Relaxed structures: I-42m Cu2HgGeS4(110) on Fm-3m MgO(100)

2 cells of Cu2HgGeS4(110) on 9 of MgO(100), with [1-11] along [01-3]; the film is strained by +1.8% and −4.5% in the plane and +0.8% along its normal. The learned potential PET-MAD placed the film on the substrate, for up to three pairs of terminations. DFT then relaxed up to 6 Å on each side of the interface, with the rest of the substrate held and the rest of the film rigid, and the same atoms of each slab alone.

The strained slab of I-42m Cu2HgGeS4(110) alone (24 Cu, 12 Ge, 12 Hg and 48 S atoms), relaxed in r2SCAN+rVV10:
96
Lattice="2.9591 5.9181 0 -11.8363 2.9591 0 0 0 38.4" pbc="T T F"
S -7.647 2.09 7.391
S -0.245 3.571 7.391
Cu -1.355 1.964 8.199
Cu -5.796 6.401 8.202
Ge -7.819 3.153 9.258
S -9.633 4.466 9.264
Ge -0.421 4.634 9.257
S -2.237 5.946 9.262
S -6.263 4.797 9.501
S 1.133 6.28 9.5
Hg -3.797 4.216 9.841
Hg -8.238 8.657 9.841
S -0.264 3.346 11.139
S -4.703 7.783 11.14
Cu -1.83 1.706 11.342
Cu -10.036 5.318 11.329
Cu -6.269 6.143 11.341
Cu -2.639 6.797 11.328
S -3.963 2.482 11.599
S -8.401 6.922 11.598
S -1.563 0.596 13.326
Hg -7.709 3.168 13.328
Ge -4.077 3.928 13.327
S -10.042 4.178 13.327
Hg -0.311 4.648 13.328
S -6.002 5.034 13.326
S -2.644 5.657 13.327
Ge -8.515 8.367 13.327
S -3.943 2.54 15.086
S -8.382 6.978 15.086
Cu -1.857 1.685 15.306
Cu -9.991 5.384 15.263
Cu -6.295 6.124 15.306
Cu -2.593 6.864 15.263
S -0.244 3.277 15.485
S -4.683 7.716 15.485
S -1.904 0.479 17.242
Ge -7.776 3.188 17.242
Hg -4.01 3.908 17.243
S -9.701 4.295 17.242
Ge -0.378 4.668 17.242
S -6.343 4.917 17.242
S -2.303 5.774 17.242
Hg -8.449 8.347 17.243
S -0.244 3.28 19.001
S -4.683 7.718 19.001
Cu -1.854 1.685 19.179
Cu -9.994 5.384 19.222
Cu -6.292 6.124 19.179
Cu -2.596 6.863 19.222
S -3.943 2.538 19.4
S -8.381 6.976 19.4
S -1.563 0.596 21.157
Hg -7.709 3.168 21.158
Ge -4.077 3.928 21.158
S -10.042 4.178 21.158
Hg -0.311 4.648 21.158
S -6.002 5.034 21.157
S -2.644 5.657 21.158
Ge -8.515 8.367 21.158
S -3.943 2.54 22.917
S -8.382 6.978 22.917
Cu -1.857 1.685 23.137
Cu -9.991 5.384 23.094
Cu -6.295 6.124 23.137
Cu -2.593 6.864 23.094
S -0.244 3.277 23.316
S -4.683 7.716 23.316
S -1.904 0.479 25.073
Ge -7.776 3.188 25.073
Hg -4.01 3.908 25.074
S -9.701 4.295 25.073
Ge -0.378 4.668 25.073
S -6.343 4.917 25.073
S -2.303 5.774 25.073
Hg -8.449 8.347 25.074
S -0.271 3.229 26.8
S -4.71 7.668 26.8
Cu -9.976 5.43 27.03
Cu -2.578 6.91 27.03
Cu -1.892 1.606 27.068
Cu -6.331 6.044 27.068
S -3.951 2.602 27.267
S -8.389 7.04 27.267
Hg -7.519 3.501 28.547
Hg -0.121 4.98 28.547
S -9.974 4.09 28.894
S -2.576 5.569 28.894
S -1.489 0.764 29.136
Ge -4.111 3.9 29.148
S -5.928 5.203 29.136
Ge -8.55 8.339 29.148
Cu -9.47 5.665 30.222
Cu -2.072 7.145 30.222
S -3.929 2.839 31.019
S -8.368 7.278 31.019
